Relaxed surfaces of HgGa4As4S (Cm)

Miller indices refer to the conventional cell with roughly a = 13.3 Å, b = 4.0 Å, c = 9.8 Å, beta = 119.5°. A slab's termination, or an adsorbate's site, needn't be the most stable one. Unless it was free, the lattice is the bulk crystal's, which may come from another functional.

A (010) slab (24 As, 24 Ga, 6 Hg and 6 S atoms), relaxed in r2SCAN+rVV10:
60
Lattice="9.7977 0 0 3.3573 11.5694 0 0 0 24.079" pbc="T T F"
As 2.743 0.062 6.677
As 8.877 2.684 6.712
As 2.617 6.964 6.755
As 9.152 9.265 6.791
S 5.484 4.382 6.873
Hg 0.27 0.455 7.171
Ga 6.67 2.536 7.538
Ga 3.355 4.819 7.549
Ga 10.107 7.163 7.482
Ga 6.841 9.511 7.462
Ga 3.282 0.973 8.877
Ga 9.714 3.377 8.912
Hg 6.565 5.84 8.85
Ga 3.187 8.06 8.897
Ga 9.857 10.243 8.93
S 12.164 10.224 8.958
As 5.719 1.021 9.121
As 2.387 3.264 9.082
As 9.1 5.704 9.093
As 5.609 8.186 9.053
As 8.853 2.399 10.996
S 5.531 4.377 10.989
As 2.517 6.849 10.95
As 9.025 9.145 10.989
As 5.881 11.503 10.967
Hg 9.762 0.003 11.074
Ga 6.449 2.236 11.125
Ga 3.209 4.479 11.074
Ga 9.869 6.852 11.114
Ga 6.568 9.198 11.084
Ga 3.292 1.067 12.965
Ga 9.788 3.413 12.995
Hg 6.542 5.788 13.005
Ga 3.229 8.02 12.954
Ga 9.787 10.264 13.005
As 5.738 1.064 13.129
As 2.448 3.36 13.09
As 9.102 5.718 13.112
As 5.633 8.183 13.083
S 12.109 10.161 13.09
As 8.83 2.401 15.026
As 2.499 6.806 14.958
As 8.964 9.048 14.997
As 5.879 11.488 14.986
S 5.587 4.44 15.121
Ga 3.279 4.459 15.149
Hg 9.785 0.055 15.229
Ga 6.408 2.275 15.182
Ga 9.86 6.758 15.202
Ga 6.493 9.162 15.167
Ga 3.45 8.321 16.541
Ga 9.933 10.604 16.53
Ga 3.53 1.379 16.597
Ga 10.061 3.726 16.617
Hg 6.848 6.24 16.908
S 12.062 10.167 17.206
As 5.837 1.18 17.324
As 2.575 3.48 17.288
As 9.321 5.846 17.402
As 5.656 8.468 17.367

A (30-2) slab (24 As, 24 Ga, 6 Hg and 6 S atoms), relaxed in r2SCAN+rVV10 with the first 20 atoms held:
60
Lattice="3.9756 0 0 0 28.4263 0 0 0 24.3615" pbc="T T F"
As 0 21.241 11.058
Hg 1.988 2.751 11.185
S 0 4.503 11.192
Ga 1.988 14.23 11.189
Ga 1.988 19.868 11.213
Ga 1.988 25.65 11.232
Ga 1.988 8.501 11.293
As 0 9.87 11.31
As 0 15.619 11.289
As 0 27.044 11.258
As 1.988 12.712 13.051
Ga 0 5.701 13.183
Ga 0 11.339 13.207
Ga 0 17.12 13.226
Hg 0 22.648 13.179
S 1.988 24.4 13.185
As 1.988 1.341 13.304
As 1.988 7.09 13.282
As 1.988 18.515 13.252
Ga 0 28.398 13.287
As 0 9.954 6.602
As 0 15.75 7.026
As 0 27.044 6.951
As 0 4.455 7.123
S 0 21.779 7.052
Ga 1.988 8.849 7.453
Ga 1.988 3.235 7.714
Ga 1.988 14.614 7.748
Hg 1.988 20.289 7.659
Ga 1.988 25.889 7.654
As 1.988 1.277 9.046
Hg 0 10.975 8.991
Ga 0 22.742 9.124
Ga 0 28.299 9.092
Ga 0 5.766 9.177
As 1.988 7.174 9.245
Ga 0 16.961 9.19
S 1.988 12.929 9.255
As 1.988 18.363 9.281
As 1.988 24.134 9.317
As 0 4.139 15.081
S 0 15.757 15.115
Ga 1.988 2.737 15.312
Ga 1.988 8.597 15.294
As 0 10.018 15.258
As 0 21.185 15.341
Ga 1.988 25.577 15.253
As 0 26.972 15.251
Hg 1.988 13.813 15.371
Ga 1.988 19.786 15.385
Hg 0 6.075 16.691
Ga 0 17.372 16.696
Ga 0 23.091 16.739
Ga 0 0.39 16.825
Ga 0 11.73 17.013
S 1.988 7.54 17.321
As 1.988 24.307 17.333
As 1.988 1.578 17.503
As 1.988 18.467 17.485
As 1.988 12.878 17.795

A (11-4) slab (24 As, 24 Ga, 6 Hg and 6 S atoms), relaxed in r2SCAN+rVV10 with the first 20 atoms held:
60
Lattice="6.9126 0 0 2.2246 16.2908 0 0 0 24.4281" pbc="T T F"
S 6.937 7.227 11.072
As 4.639 0.827 11.246
Ga 4.616 3.255 11.214
Ga 2.239 6.541 11.227
As 4.37 10.668 11.228
Ga 0.039 0.05 11.31
As 2.324 4.116 11.299
Hg 6.783 9.862 11.301
Ga 4.512 13.085 11.272
As 2.268 13.928 11.355
S 5.793 3.987 13.073
Ga 3.473 0.015 13.215
Ga 1.096 3.301 13.228
As 3.227 7.429 13.229
As 5.721 13.878 13.247
As 1.18 0.877 13.3
Hg 5.64 6.622 13.302
Ga 3.369 9.845 13.273
Ga 8.033 13.102 13.311
As 8.037 10.689 13.356
As 4.194 0.717 6.881
S 2.367 13.723 6.864
As 2.114 4.012 7.04
As 6.805 7.243 7.023
As 4.494 10.494 7.039
Hg 6.534 0.041 7.566
Ga 4.219 2.995 7.624
Ga 4.227 12.819 7.645
Ga 2.005 6.302 7.717
Ga 6.593 9.524 7.742
Ga 5.789 6.487 9.128
Ga 3.424 9.81 9.136
S 8.114 10.537 9.072
Hg 8.098 13.275 9.088
Ga 3.471 0.078 9.151
Ga 1.204 3.297 9.229
As 5.764 4.046 9.213
As 5.607 13.924 9.249
As 3.493 7.369 9.288
As 1.211 0.878 9.366
S 4.695 0.807 15.069
As 2.121 4.199 15.234
Ga 6.929 0.141 15.345
As 4.584 10.644 15.264
Ga 4.591 13.075 15.264
As 2.304 13.973 15.305
Ga 2.271 6.636 15.36
As 6.92 7.465 15.369
Ga 6.911 9.89 15.393
Hg 4.583 3.474 15.584
Hg 2.965 0.112 16.802
Ga 7.774 12.79 16.8
Ga 0.686 3.232 16.907
Ga 5.435 6.452 16.945
Ga 3.086 9.62 16.858
S 5.75 13.762 17.157
As 3.263 7.316 17.518
As 0.704 0.895 17.572
As 7.887 10.555 17.592
As 5.651 4.223 17.838

A (11-4) slab (36 As, 36 Ga, 9 Hg and 9 S atoms), relaxed in r2SCAN+rVV10 with the first 30 atoms held:
90
Lattice="6.9126 0 0 2.2246 16.2908 0 0 0 30.4307" pbc="T T F"
S 5.793 3.987 13.073
Ga 3.473 0.015 13.215
Ga 1.096 3.301 13.228
As 3.227 7.429 13.229
As 5.721 13.878 13.247
As 1.18 0.877 13.3
Hg 5.64 6.622 13.302
Ga 3.369 9.845 13.273
Ga 8.033 13.102 13.311
As 8.037 10.689 13.356
S 4.65 0.747 15.074
Ga 6.865 0.062 15.229
As 2.084 4.189 15.23
As 4.577 10.638 15.248
Ga 4.555 13.066 15.216
Hg 4.497 3.383 15.303
Ga 2.226 6.606 15.274
Ga 6.889 9.862 15.312
As 2.262 13.928 15.301
As 6.894 7.449 15.357
S 5.731 13.799 17.074
As 0.94 0.95 17.231
As 3.434 7.399 17.249
Ga 3.411 9.827 17.217
Ga 7.946 13.113 17.23
Hg 3.353 0.143 17.304
Ga 1.083 3.366 17.275
Ga 5.746 6.623 17.313
As 8.031 10.688 17.302
As 5.751 4.209 17.358
As 4.176 0.703 6.834
S 2.358 13.707 6.834
As 2.087 3.995 7.003
As 6.777 7.223 6.986
As 4.468 10.474 7.003
Hg 6.509 0.019 7.539
Ga 4.188 2.974 7.601
Ga 4.213 12.797 7.622
Ga 1.971 6.28 7.699
Ga 6.562 9.5 7.717
S 8.079 10.518 9.048
Ga 3.442 0.061 9.098
Ga 5.755 6.459 9.084
Ga 3.381 9.778 9.085
Hg 8.106 13.262 9.071
Ga 1.16 3.269 9.176
As 5.724 4.021 9.2
As 5.609 13.908 9.211
As 1.186 0.857 9.341
As 3.46 7.342 9.275
S 6.903 7.194 11.018
As 4.611 0.8 11.196
Ga 4.592 3.235 11.221
As 2.281 4.095 11.245
Ga 2.213 6.527 11.23
As 4.32 10.653 11.171
Ga 4.539 13.086 11.249
Ga 0.032 0.054 11.309
Hg 6.744 9.877 11.307
As 2.274 13.92 11.329
S 4.56 10.526 19.147
Ga 2.258 6.596 19.215
Ga 6.796 9.877 19.227
Ga 6.832 0.121 19.272
Ga 4.605 3.379 19.314
As 2.285 4.158 19.28
Hg 4.393 13.194 19.289
As 1.965 13.986 19.286
As 4.573 0.957 19.423
As 6.862 7.439 19.351
S 3.466 7.374 21.089
As 1.126 0.912 21.28
Ga 1.142 3.343 21.289
As 5.769 4.242 21.325
As 7.801 10.757 21.258
Ga 5.689 6.695 21.389
Ga 7.935 13.192 21.418
As 5.672 14.018 21.382
Ga 3.444 0.151 21.452
Hg 3.34 10.036 21.655
Ga 4.323 3.056 22.818
Hg 1.733 6.678 22.815
Ga 6.365 9.793 22.933
Ga 8.766 16.185 22.881
Ga 4.198 13.014 22.975
S 2.302 4.035 23.177
As 4.436 0.83 23.637
As 6.39 7.457 23.606
As 2.03 13.885 23.561
As 4.434 10.793 23.89

A (30-2) slab (36 As, 36 Ga, 9 Hg and 9 S atoms), relaxed in r2SCAN+rVV10 with the first 30 atoms held:
90
Lattice="3.9756 0 0 0 28.4263 0 0 0 30.3429" pbc="T T F"
As 1.988 12.712 13.051
Ga 0 5.701 13.183
Ga 0 11.339 13.207
Ga 0 17.12 13.226
Hg 0 22.648 13.179
S 1.988 24.4 13.185
As 1.988 1.341 13.304
As 1.988 7.09 13.282
As 1.988 18.515 13.252
Ga 0 28.398 13.287
As 0 4.182 15.045
Ga 1.988 2.809 15.201
Ga 1.988 8.591 15.22
As 0 9.985 15.245
Hg 1.988 14.119 15.172
S 0 15.871 15.179
Ga 1.988 25.598 15.177
Ga 1.988 19.869 15.281
As 0 21.238 15.298
As 0 26.987 15.276
As 1.988 24.079 17.039
Ga 0 0.062 17.214
As 1.988 1.456 17.239
Hg 0 5.589 17.166
S 1.988 7.341 17.173
Ga 0 17.068 17.171
Ga 0 22.706 17.194
Ga 0 11.339 17.275
As 1.988 12.708 17.292
As 1.988 18.458 17.27
As 0 9.976 6.579
As 0 27.025 6.911
As 0 15.737 6.981
S 0 21.816 7.028
As 0 4.502 7.09
Ga 1.988 8.879 7.438
Hg 1.988 20.327 7.636
Ga 1.988 25.884 7.649
Ga 1.988 3.282 7.677
Ga 1.988 14.607 7.716
As 1.988 1.299 8.978
Hg 0 10.993 8.969
Ga 0 28.322 9.017
Ga 0 16.975 9.126
Ga 0 22.762 9.109
Ga 0 5.802 9.154
As 1.988 7.207 9.233
S 1.988 12.93 9.225
As 1.988 18.373 9.231
As 1.988 24.152 9.333
As 0 21.249 11.023
Hg 1.988 2.719 11.143
S 0 4.539 11.151
Ga 1.988 14.214 11.178
As 0 15.644 11.23
Ga 1.988 19.846 11.183
As 0 27.084 11.196
Ga 1.988 8.51 11.299
As 0 9.887 11.29
Ga 1.988 25.679 11.252
As 0 15.564 19.064
Ga 1.988 2.856 19.241
Ga 1.988 8.536 19.188
Ga 1.988 14.179 19.178
Ga 1.988 19.942 19.213
Hg 1.988 25.437 19.215
S 0 27.251 19.219
As 0 4.242 19.336
As 0 9.961 19.31
As 0 21.368 19.271
As 1.988 7.001 21.104
S 1.988 18.588 21.109
As 1.988 1.434 21.224
Ga 0 0.039 21.253
Ga 0 11.471 21.316
As 1.988 12.887 21.258
Ga 0 5.606 21.361
Hg 0 16.668 21.386
Ga 0 22.616 21.414
As 1.988 24.019 21.392
Hg 1.988 8.953 22.697
Ga 1.988 20.195 22.699
Ga 1.988 25.967 22.739
Ga 1.988 3.25 22.826
Ga 1.988 14.586 23.018
S 0 10.41 23.34
As 0 27.183 23.327
As 0 4.428 23.534
As 0 21.28 23.502
As 0 15.734 23.805

A (010) slab (36 As, 36 Ga, 9 Hg and 9 S atoms), relaxed in r2SCAN+rVV10 with the first 30 atoms held:
90
Lattice="9.7977 0 0 3.3573 11.5694 0 0 0 30.0423" pbc="T T F"
Ga 3.346 1.133 13.033
As 5.785 1.127 13.033
As 2.481 3.415 13.033
Ga 9.833 3.497 13.033
As 9.142 5.794 13.033
Hg 6.598 5.877 13.033
Ga 3.291 8.1 13.033
As 5.689 8.254 13.033
S 12.163 10.231 13.033
Ga 9.847 10.349 13.033
As 2.565 0.01 15.021
Hg 9.818 0.092 15.021
Ga 6.511 2.315 15.021
As 8.909 2.469 15.021
S 5.586 4.447 15.021
Ga 3.27 4.564 15.021
As 2.565 6.911 15.021
Ga 9.924 6.918 15.021
As 9.058 9.199 15.021
Ga 6.613 9.282 15.021
Ga 3.346 1.133 17.009
As 5.785 1.127 17.009
As 2.481 3.415 17.009
Ga 9.833 3.497 17.009
As 9.142 5.794 17.009
Hg 6.598 5.877 17.009
Ga 3.291 8.1 17.009
As 5.689 8.254 17.009
S 12.163 10.231 17.009
Ga 9.847 10.349 17.009
As 2.797 0.158 6.683
As 8.94 2.763 6.703
As 2.688 7.058 6.764
As 9.213 9.355 6.779
S 5.542 4.473 6.854
Hg 0.318 0.526 7.164
Ga 6.898 9.601 7.438
Ga 6.725 2.622 7.501
Ga 3.413 4.901 7.533
Ga 10.169 7.251 7.452
Hg 6.623 5.927 8.846
Ga 3.333 1.052 8.893
Ga 9.767 3.455 8.908
Ga 3.243 8.136 8.922
Ga 9.908 10.321 8.93
S 12.217 10.302 8.946
As 9.16 5.785 9.049
As 5.667 8.273 9.024
As 5.774 1.104 9.076
As 2.44 3.346 9.062
As 2.592 0.023 10.996
Hg 0.035 0.107 11.017
As 8.91 2.498 11.003
S 5.585 4.468 10.974
Ga 3.263 4.568 11.041
As 2.583 6.941 10.991
As 9.086 9.233 10.998
Ga 6.628 9.283 11.043
Ga 6.508 2.329 11.058
Ga 9.93 6.943 11.057
As 2.592 0.023 19.047
Hg 0.035 0.107 19.025
Ga 6.508 2.329 18.984
As 8.91 2.498 19.039
Ga 3.263 4.568 19.001
Ga 9.93 6.943 18.986
As 9.086 9.233 19.045
Ga 6.628 9.283 18.999
S 5.585 4.468 19.068
As 2.583 6.941 19.051
As 5.774 1.104 20.966
As 2.44 3.346 20.981
As 9.16 5.785 20.993
As 5.667 8.273 21.019
Ga 3.333 1.052 21.15
Ga 9.767 3.455 21.134
Ga 3.243 8.136 21.12
Ga 9.908 10.321 21.113
S 12.217 10.302 21.096
Hg 6.623 5.927 21.197
Ga 6.725 2.622 22.541
Ga 3.413 4.901 22.51
Ga 10.169 7.251 22.591
Ga 6.898 9.601 22.604
Hg 0.318 0.526 22.878
S 5.542 4.473 23.189
As 8.94 2.763 23.34
As 2.688 7.058 23.278
As 9.213 9.355 23.263
As 2.797 0.158 23.36
